Relaxed structures: I4/mmm NbGa3(112) on Fm-3m Cu(100)

2 cells of NbGa3(112) on 9 of Cu(100), with [3-1-1] along [011]; the film is strained by +5.0% and +0.2% in the plane and −1.1% along its normal. The learned potential PET-MAD placed the film on the substrate, for up to three pairs of terminations. DFT then relaxed up to 6 Å on each side of the interface, with the rest of the substrate held and the rest of the film rigid, and the same atoms of each slab alone.

The interface (63 Cu, 36 Ga and 12 Nb atoms), relaxed in r2SCAN+rVV10:
111
Lattice="7.5718 0 0 0 7.5718 0 0 0 38.4" pbc="T T F"
Cu 0 2.523 7.029
Cu 2.524 2.523 7.029
Cu 5.048 2.523 7.029
Cu 0 5.047 7.029
Cu 2.524 5.047 7.029
Cu 5.048 5.047 7.029
Cu 0 7.57 7.029
Cu 2.524 7.57 7.029
Cu 5.048 7.57 7.029
Cu 1.261 1.261 8.747
Cu 3.785 1.261 8.747
Cu 6.309 1.261 8.747
Cu 1.261 3.784 8.747
Cu 3.785 3.784 8.747
Cu 6.309 3.784 8.747
Cu 1.261 6.308 8.747
Cu 3.785 6.308 8.747
Cu 6.309 6.308 8.747
Cu 0.001 0.001 10.525
Cu 2.525 0.001 10.525
Cu 5.048 0.001 10.525
Cu 0.001 2.525 10.525
Cu 2.525 2.525 10.525
Cu 5.048 2.525 10.525
Cu 0.001 5.049 10.525
Cu 2.525 5.049 10.525
Cu 5.048 5.049 10.525
Cu 1.262 1.262 12.279
Cu 3.786 1.262 12.279
Cu 6.31 1.262 12.279
Cu 1.262 3.786 12.279
Cu 3.786 3.786 12.279
Cu 6.31 3.786 12.279
Cu 1.262 6.31 12.279
Cu 3.786 6.31 12.279
Cu 6.31 6.31 12.279
Cu 7.559 5.036 14.043
Cu 2.519 7.569 14.025
Cu 5.065 0.011 14.055
Cu 0.015 2.512 14.059
Cu 2.535 2.545 14.053
Cu 5.07 2.546 14.059
Cu 2.511 5.032 14.063
Cu 5.034 5.063 14.059
Cu 7.553 7.561 14.061
Cu 1.312 1.225 15.785
Cu 3.825 1.305 15.773
Cu 6.342 3.816 15.808
Cu 1.204 6.26 15.775
Cu 3.74 6.364 15.789
Cu 6.351 1.272 15.856
Cu 1.246 3.737 15.88
Cu 3.797 3.828 15.854
Cu 6.254 6.292 15.876
Cu 2.507 0.005 17.551
Cu 5.013 0.177 17.622
Cu 2.712 2.507 17.627
Cu 5.276 2.735 17.644
Cu 2.36 5.073 17.575
Cu 0.006 7.411 17.573
Cu 0.187 2.318 17.66
Cu 4.841 5.218 17.652
Cu 7.312 4.79 17.849
Ga 0.937 6.011 19.526
Ga 1.526 1.116 19.607
Ga 3.617 6.593 19.597
Ga 4.338 1.841 19.655
Nb 6.362 0.086 19.911
Ga 7.263 2.948 19.891
Nb 2.576 3.862 19.913
Ga 5.45 4.772 19.898
Ga 4.517 0.137 22.001
Ga 2.63 2.025 22.004
Nb 5.466 2.975 22.038
Ga 0.781 3.973 22.04
Ga 6.468 5.865 22.042
Nb 1.695 6.774 22.036
Ga 7.43 1.148 22.056
Ga 3.64 4.938 22.055
Ga 2.731 0.24 24.284
Ga 5.563 1.181 24.291
Nb 0.844 2.139 24.32
Ga 3.672 3.073 24.291
Ga 6.519 4.028 24.276
Ga 1.786 4.976 24.305
Nb 4.631 5.925 24.319
Ga 7.467 6.867 24.306
Ga 1.874 3.17 26.549
Ga 5.66 6.956 26.549
Ga 0.915 0.337 26.553
Nb 3.764 1.273 26.551
Ga 6.615 2.211 26.554
Ga 4.701 4.122 26.553
Nb 7.55 5.059 26.551
Ga 2.829 5.997 26.554
Nb 6.707 0.432 28.809
Ga 1.953 1.358 28.85
Ga 4.759 2.268 28.788
Ga 0.064 3.243 28.844
Nb 2.921 4.218 28.809
Ga 5.739 5.144 28.85
Ga 0.973 6.054 28.788
Ga 3.85 7.029 28.844
Nb 5.824 3.323 30.919
Nb 2.038 7.109 30.919
Ga 4.876 0.555 31.084
Ga 3.059 2.403 31.093
Ga 1.09 4.341 31.084
Ga 6.845 6.189 31.093
Ga 0.2 1.483 31.438
Ga 3.986 5.269 31.438

The strained slab of I4/mmm NbGa3(112) alone (36 Ga and 12 Nb atoms), relaxed in r2SCAN+rVV10:
48
Lattice="7.5718 0 0 0 7.5718 0 0 0 25.6" pbc="T T F"
Ga 4.48 2.001 6.84
Ga 0.694 5.787 6.84
Ga 1.585 1.074 7.081
Ga 7.341 2.894 7.081
Ga 5.371 4.86 7.081
Ga 3.555 6.68 7.081
Nb 6.411 0.146 7.313
Nb 2.625 3.932 7.313
Ga 4.579 0.219 9.347
Ga 2.698 2.1 9.346
Ga 0.793 4.005 9.347
Ga 6.484 5.886 9.346
Ga 7.506 1.241 9.395
Nb 5.519 3.039 9.409
Ga 3.72 5.027 9.395
Nb 1.733 6.825 9.409
Ga 2.769 0.291 11.637
Ga 5.599 1.223 11.644
Ga 3.701 3.12 11.644
Ga 6.555 4.077 11.637
Ga 1.813 5.009 11.644
Ga 7.487 6.906 11.644
Nb 0.87 2.178 11.695
Nb 4.656 5.964 11.695
Ga 0.945 0.378 13.917
Nb 3.793 1.315 13.916
Ga 6.644 2.253 13.918
Ga 1.903 3.212 13.913
Ga 4.73 4.164 13.917
Nb 0.007 5.101 13.916
Ga 2.858 6.039 13.918
Ga 5.689 6.998 13.913
Nb 6.736 0.474 16.173
Ga 1.982 1.4 16.214
Ga 4.788 2.31 16.152
Ga 0.093 3.285 16.208
Nb 2.95 4.26 16.173
Ga 5.768 5.186 16.214
Ga 1.002 6.096 16.152
Ga 3.879 7.071 16.208
Nb 5.853 3.365 18.283
Nb 2.067 7.15 18.283
Ga 4.905 0.597 18.449
Ga 1.119 4.382 18.449
Ga 3.088 2.445 18.457
Ga 6.873 6.231 18.457
Ga 0.229 1.525 18.803
Ga 4.015 5.311 18.803
